Relaxed structures from a DFT study of EtCpH adsorbed on Co(0001)

They can include metastable forms and reference structures, such as a clean host or a free molecule. Learned potentials proposed many of the starting structures, and made any amorphous part.

A slab (C7Co64H10, net moment 102.8 μB), relaxed in rev-vdW-DF2 with the first 32 atoms held:
81
Lattice="9.913 0 0 -4.9565 8.5849 0 0 0 25" pbc="T T F"
Co 0 1.431 6
Co 2.478 1.431 6
Co 4.957 1.431 6
Co 7.435 1.431 6
Co -1.239 3.577 6
Co 1.239 3.577 6
Co 3.717 3.577 6
Co 6.196 3.577 6
Co -2.478 5.723 6
Co 0 5.723 6
Co 2.478 5.723 6
Co 4.957 5.723 6
Co -3.717 7.87 6
Co -1.239 7.87 6
Co 1.239 7.87 6
Co 3.717 7.87 6
Co 1.239 0.715 8.001
Co 3.717 0.715 8.001
Co 6.196 0.715 8.001
Co 8.674 0.715 8.001
Co 0 2.862 8.001
Co 2.478 2.862 8.001
Co 4.957 2.862 8.001
Co 7.435 2.862 8.001
Co -1.239 5.008 8.001
Co 1.239 5.008 8.001
Co 3.717 5.008 8.001
Co 6.196 5.008 8.001
Co -2.478 7.154 8.001
Co 0 7.154 8.001
Co 2.478 7.154 8.001
Co 4.957 7.154 8.001
Co 2.478 1.427 10.037
Co 4.96 1.431 10.032
Co 7.458 1.415 10.048
Co -1.236 3.575 10.03
Co 1.242 3.573 10.03
Co 3.722 3.579 10.037
Co 6.199 3.567 10.029
Co -2.47 5.721 10.027
Co 0.009 5.722 10.025
Co 2.488 5.73 10.038
Co 4.965 5.731 10.033
Co -3.719 7.866 10.04
Co -1.234 7.866 10.036
Co 1.253 7.865 10.038
Co -0.013 1.417 10.066
Co 3.743 7.875 10.076
Co 1.254 0.722 11.975
Co 3.724 0.714 11.972
Co 6.166 0.73 11.955
Co -0.001 2.875 11.967
Co 2.482 2.87 11.967
Co 4.955 2.861 11.981
Co 7.429 2.868 11.962
Co -1.23 5.011 11.958
Co 1.243 5.014 11.96
Co 3.723 4.997 11.967
Co 6.22 4.975 11.952
Co -2.467 7.143 11.973
Co -0.001 7.149 11.964
Co 2.476 7.181 11.995
Co 5.001 7.096 12.067
Co 8.642 0.74 12.157
C 4.085 6.97 13.906
C 3.236 8.189 13.924
C 5.464 7.381 14.031
H 1.352 0.87 14.078
C 9.033 0.766 14.169
H -0.169 3.526 14.22
H 3.711 6.005 14.268
H 2.209 8.16 14.309
H -3.704 6.695 14.444
C 0.52 0.245 14.487
H 7.549 2.271 14.606
C 8.508 1.908 15.018
C -0.436 3.072 15.196
H 0.685 0.281 15.589
H 0.502 2.758 15.679
H -0.886 3.87 15.804
H 8.273 1.491 16.02

A slab (C7Co64H10, net moment 102.9 μB), relaxed in rev-vdW-DF2 with the first 32 atoms held:
81
Lattice="9.913 0 0 -4.9565 8.5849 0 0 0 25" pbc="T T F"
Co 0 1.431 6
Co 2.478 1.431 6
Co 4.957 1.431 6
Co 7.435 1.431 6
Co -1.239 3.577 6
Co 1.239 3.577 6
Co 3.717 3.577 6
Co 6.196 3.577 6
Co -2.478 5.723 6
Co 0 5.723 6
Co 2.478 5.723 6
Co 4.957 5.723 6
Co -3.717 7.87 6
Co -1.239 7.87 6
Co 1.239 7.87 6
Co 3.717 7.87 6
Co 1.239 0.715 8.001
Co 3.717 0.715 8.001
Co 6.196 0.715 8.001
Co 8.674 0.715 8.001
Co 0 2.862 8.001
Co 2.478 2.862 8.001
Co 4.957 2.862 8.001
Co 7.435 2.862 8.001
Co -1.239 5.008 8.001
Co 1.239 5.008 8.001
Co 3.717 5.008 8.001
Co 6.196 5.008 8.001
Co -2.478 7.154 8.001
Co 0 7.154 8.001
Co 2.478 7.154 8.001
Co 4.957 7.154 8.001
Co 0.004 1.429 10.028
Co 2.486 1.434 10.037
Co 4.959 1.431 10.034
Co 7.442 1.427 10.027
Co -1.231 3.58 10.029
Co 6.187 3.57 10.04
Co -2.474 5.725 10.036
Co 0.004 5.725 10.032
Co 2.49 5.717 10.039
Co 4.958 5.716 10.04
Co -3.714 7.865 10.03
Co -1.234 7.88 10.044
Co 1.247 7.867 10.033
Co 3.724 7.866 10.032
Co 1.264 3.567 10.051
Co 3.721 3.552 10.088
Co 1.226 0.706 11.952
Co 6.215 0.711 11.961
Co 8.677 0.711 11.969
Co 3.718 0.754 11.993
Co -0.014 2.859 11.965
Co 7.465 2.862 11.957
Co -1.236 5.015 11.973
Co 1.223 5.021 11.957
Co 3.717 5.031 11.984
Co 6.221 5.013 11.967
Co -2.474 7.16 11.97
Co 0.001 7.161 11.971
Co 2.479 7.169 11.969
Co 4.964 7.164 11.968
Co 2.434 2.871 12.123
Co 5.02 2.88 12.081
C 3.052 1.916 13.943
C 4.535 1.964 13.921
C 4.943 3.346 14.046
H 3.656 5.189 13.984
C 2.536 3.257 14.127
H 2.511 1.039 14.316
H 5.143 1.133 14.293
H 0.446 2.845 14.43
C 3.724 4.161 14.44
H 5.91 3.595 14.492
H 0.892 4.535 14.681
C 1.231 3.497 14.859
H 3.761 4.386 15.528
C 1.322 3.232 16.37
H 1.635 2.196 16.569
H 0.343 3.389 16.844
H 2.041 3.904 16.86

A slab (C7Co64H10, net moment 102.8 μB), relaxed in rev-vdW-DF2 with the first 32 atoms held:
81
Lattice="9.913 0 0 -4.9565 8.5849 0 0 0 25" pbc="T T F"
Co 0 1.431 6
Co 2.478 1.431 6
Co 4.957 1.431 6
Co 7.435 1.431 6
Co -1.239 3.577 6
Co 1.239 3.577 6
Co 3.717 3.577 6
Co 6.196 3.577 6
Co -2.478 5.723 6
Co 0 5.723 6
Co 2.478 5.723 6
Co 4.957 5.723 6
Co -3.717 7.87 6
Co -1.239 7.87 6
Co 1.239 7.87 6
Co 3.717 7.87 6
Co 1.239 0.715 8.001
Co 3.717 0.715 8.001
Co 6.196 0.715 8.001
Co 8.674 0.715 8.001
Co 0 2.862 8.001
Co 2.478 2.862 8.001
Co 4.957 2.862 8.001
Co 7.435 2.862 8.001
Co -1.239 5.008 8.001
Co 1.239 5.008 8.001
Co 3.717 5.008 8.001
Co 6.196 5.008 8.001
Co -2.478 7.154 8.001
Co 0 7.154 8.001
Co 2.478 7.154 8.001
Co 4.957 7.154 8.001
Co 0.004 1.425 10.031
Co 2.484 1.427 10.036
Co 4.96 1.427 10.026
Co 7.446 1.429 10.027
Co -1.231 3.596 10.046
Co 1.243 3.581 10.037
Co 3.72 3.574 10.024
Co 6.202 3.572 10.028
Co 2.476 5.718 10.037
Co 4.963 5.719 10.03
Co -3.708 7.861 10.039
Co -1.229 7.858 10.043
Co 1.234 7.862 10.034
Co 3.719 7.865 10.037
Co -2.455 5.709 10.067
Co -0.012 5.733 10.079
Co 1.241 0.716 11.973
Co 3.723 0.724 11.971
Co 6.216 0.745 11.95
Co 8.679 0.709 11.979
Co 0.008 2.824 11.955
Co 7.438 2.85 11.959
Co 2.489 2.856 11.966
Co 4.954 2.86 11.956
Co 1.223 4.989 11.993
Co 3.715 4.999 11.96
Co 6.187 4.996 11.966
Co 4.951 7.148 11.969
Co -2.488 7.157 11.975
Co 2.493 7.158 11.966
Co 0.034 7.216 12.072
Co -1.241 4.96 12.164
C -0.03 5.125 13.931
C 0.613 6.464 13.909
C -0.421 7.463 14.041
H -2.642 7.179 14.075
H 5.708 4.506 14.217
C -1.454 5.285 14.175
H 0.502 4.245 14.312
H 1.64 6.614 14.262
C -1.691 6.761 14.49
H -0.189 8.448 14.454
H 7.896 3.252 14.624
C -2.187 4.266 15.027
C 6.233 4.523 15.195
H -1.81 6.887 15.591
H 6.031 5.501 15.657
H 5.767 3.746 15.818
H -1.714 4.281 16.031

A slab (C7Co64H10, net moment 102.9 μB), relaxed in rev-vdW-DF2 with the first 32 atoms held:
81
Lattice="9.913 0 0 -4.9565 8.5849 0 0 0 25" pbc="T T F"
Co 0 1.431 6
Co 2.478 1.431 6
Co 4.957 1.431 6
Co 7.435 1.431 6
Co -1.239 3.577 6
Co 1.239 3.577 6
Co 3.717 3.577 6
Co 6.196 3.577 6
Co -2.478 5.723 6
Co 0 5.723 6
Co 2.478 5.723 6
Co 4.957 5.723 6
Co -3.717 7.87 6
Co -1.239 7.87 6
Co 1.239 7.87 6
Co 3.717 7.87 6
Co 1.239 0.715 8.001
Co 3.717 0.715 8.001
Co 6.196 0.715 8.001
Co 8.674 0.715 8.001
Co 0 2.862 8.001
Co 2.478 2.862 8.001
Co 4.957 2.862 8.001
Co 7.435 2.862 8.001
Co -1.239 5.008 8.001
Co 1.239 5.008 8.001
Co 3.717 5.008 8.001
Co 6.196 5.008 8.001
Co -2.478 7.154 8.001
Co 0 7.154 8.001
Co 2.478 7.154 8.001
Co 4.957 7.154 8.001
Co 0.006 1.422 10.025
Co 2.487 1.425 10.035
Co 4.961 1.43 10.028
Co 7.442 1.43 10.027
Co -1.234 3.577 10.028
Co 1.248 3.587 10.038
Co 3.721 3.578 10.038
Co 6.2 3.574 10.031
Co -2.47 5.717 10.034
Co 0.011 5.723 10.035
Co 4.959 5.718 10.039
Co -3.709 7.864 10.03
Co -1.222 7.862 10.041
Co 1.251 7.863 10.039
Co 2.466 5.735 10.092
Co 3.705 7.849 10.058
Co 1.247 0.709 11.964
Co 3.726 0.71 11.969
Co 6.202 0.739 11.951
Co 8.675 0.724 11.963
Co -0.01 2.828 11.953
Co 2.48 2.837 11.969
Co 4.97 2.853 11.969
Co 7.438 2.862 11.969
Co -1.239 4.996 11.969
Co 3.744 4.995 11.978
Co 6.216 4.999 11.968
Co 0.044 7.144 11.99
Co -2.463 7.151 11.962
Co 4.978 7.159 11.967
Co 1.234 4.931 12.072
Co 2.507 7.187 12.158
C 0.599 5.724 13.902
C 1.249 7.057 13.925
C 1.627 4.719 14.047
H 3.848 4.985 14.086
H -0.431 5.578 14.25
C 2.673 6.888 14.172
H 5.425 7.676 14.219
H 0.723 7.941 14.306
H 1.382 3.741 14.469
C 2.899 5.413 14.499
H 8.19 0.337 14.621
C 3.405 7.908 15.025
C 4.898 7.652 15.196
H 3.017 5.293 15.601
H 5.1 6.673 15.654
H -4.552 8.427 15.824
H 2.931 7.893 16.029

A slab (C7Co64H10, net moment 102.9 μB), relaxed in rev-vdW-DF2 with the first 32 atoms held:
81
Lattice="9.913 0 0 -4.9565 8.5849 0 0 0 25" pbc="T T F"
Co 0 1.431 6
Co 2.478 1.431 6
Co 4.957 1.431 6
Co 7.435 1.431 6
Co -1.239 3.577 6
Co 1.239 3.577 6
Co 3.717 3.577 6
Co 6.196 3.577 6
Co -2.478 5.723 6
Co 0 5.723 6
Co 2.478 5.723 6
Co 4.957 5.723 6
Co -3.717 7.87 6
Co -1.239 7.87 6
Co 1.239 7.87 6
Co 3.717 7.87 6
Co 1.239 0.715 8.001
Co 3.717 0.715 8.001
Co 6.196 0.715 8.001
Co 8.674 0.715 8.001
Co 0 2.862 8.001
Co 2.478 2.862 8.001
Co 4.957 2.862 8.001
Co 7.435 2.862 8.001
Co -1.239 5.008 8.001
Co 1.239 5.008 8.001
Co 3.717 5.008 8.001
Co 6.196 5.008 8.001
Co -2.478 7.154 8.001
Co 0 7.154 8.001
Co 2.478 7.154 8.001
Co 4.957 7.154 8.001
Co 2.478 1.423 10.039
Co 4.95 1.422 10.04
Co 7.438 1.425 10.031
Co -1.236 3.567 10.028
Co 1.242 3.574 10.028
Co 3.723 3.577 10.028
Co 6.197 3.572 10.034
Co -2.476 5.733 10.038
Co 0.007 5.72 10.028
Co 2.485 5.72 10.032
Co 4.964 5.725 10.039
Co -1.237 7.868 10.032
Co 1.244 7.862 10.032
Co 3.728 7.864 10.041
Co 0.022 1.411 10.06
Co -3.693 7.881 10.09
Co 3.68 0.699 11.993
Co 6.187 0.712 11.96
Co 8.658 0.72 11.97
Co 0.002 2.873 11.966
Co 2.479 2.881 11.951
Co 4.954 2.856 11.967
Co 7.432 2.856 11.967
Co -1.223 4.974 11.956
Co 1.245 5.007 11.969
Co 3.715 4.999 11.969
Co 6.202 4.984 11.968
Co 0.012 7.14 11.966
Co 2.467 7.143 11.968
Co 4.94 7.143 11.979
Co -2.462 7.079 12.069
Co 1.213 0.749 12.151
C 2.464 0.657 13.918
C -1.811 7.922 13.885
C -2.816 6.892 14.047
H 4.874 7.103 14.11
C 1.043 0.451 14.165
H 8.184 1.162 14.213
H -0.78 7.798 14.238
H 2.968 1.549 14.307
H -2.541 5.926 14.478
C -4.099 7.559 14.509
H 0.427 2.473 14.599
C 0.286 1.457 15.011
C 8.715 1.161 15.188
H -4.199 7.448 15.614
H 8.541 0.179 15.653
H 8.232 1.928 15.812
H 0.764 1.465 16.014
